Relaxed structures: GaS on MoSeTe

In the stack, the two sheets are strained by up to about 3% to share a cell.

The stack (Ga24Mo13S24Se13Te13), relaxed in r2SCAN+rVV10:
87
Lattice="12.3632 0 0 -6.1816 10.7068 0 0 0 25.8132" pbc="T T F"
Se 7.132 0.275 7.003
Se 3.805 1.098 7.003
Se 0.476 1.921 7.002
Se 9.51 2.745 7.003
Se 6.182 3.569 7.003
Se 2.854 4.392 7.002
Se -0.475 5.216 7.001
Se 8.558 6.039 7.002
Se 5.23 6.863 7.003
Se 1.902 7.688 7.001
Se -1.427 8.51 7.002
Se -4.756 9.334 7.003
Se 4.28 10.158 7.003
Mo 0 0 8.608
Mo 9.034 0.823 8.608
Mo 5.706 1.648 8.608
Mo 2.379 2.471 8.607
Mo -0.95 3.293 8.606
Mo 8.084 4.117 8.608
Mo 4.757 4.943 8.607
Mo 1.427 5.766 8.604
Mo -1.903 6.588 8.605
Mo 7.133 7.412 8.608
Mo 3.804 8.237 8.607
Mo 0.473 9.061 8.606
Mo -2.854 9.883 8.608
Te 7.129 0.275 10.461
Te 3.805 1.099 10.461
Te 0.479 1.922 10.458
Te 9.512 2.743 10.46
Te 6.183 3.57 10.462
Te 2.856 4.396 10.455
Te -0.474 5.214 10.451
Te 8.559 6.036 10.459
Te 5.23 6.866 10.46
Te 1.898 7.689 10.453
Te -1.43 8.508 10.456
Te -4.755 9.333 10.462
Te 4.278 10.159 10.461
S 2.37 0.17 14.213
S 8.554 0.171 14.214
S -0.723 1.956 14.215
S 5.462 1.955 14.211
S 2.368 3.735 14.218
S 8.55 3.74 14.213
S -0.722 5.526 14.224
S 5.461 5.52 14.214
S -3.81 7.311 14.214
S 2.373 7.306 14.22
S -0.716 9.094 14.217
S 5.462 9.09 14.212
Ga 0.307 0.169 15.295
Ga 6.489 0.171 15.296
Ga 3.402 1.953 15.296
Ga 9.582 1.955 15.296
Ga 0.31 3.739 15.298
Ga 6.492 3.739 15.296
Ga -2.786 5.523 15.297
Ga 3.399 5.522 15.297
Ga 0.311 7.309 15.298
Ga 6.492 7.308 15.295
Ga -2.78 9.094 15.296
Ga 3.403 9.094 15.296
Ga 0.306 0.17 17.734
Ga 6.489 0.17 17.733
Ga 3.403 1.953 17.732
Ga 9.583 1.954 17.732
Ga 0.312 3.741 17.733
Ga 6.494 3.74 17.732
Ga -2.785 5.523 17.734
Ga 3.398 5.523 17.734
Ga 0.312 7.307 17.733
Ga 6.493 7.306 17.733
Ga -2.778 9.094 17.733
Ga 3.403 9.094 17.733
S 2.37 0.17 18.812
S 8.552 0.17 18.813
S -0.72 1.956 18.813
S 5.462 1.956 18.813
S 2.371 3.737 18.813
S 8.553 3.737 18.814
S -0.721 5.524 18.812
S 5.461 5.523 18.813
S -3.81 7.31 18.813
S 2.372 7.31 18.813
S -0.719 9.091 18.813
S 5.462 9.091 18.813
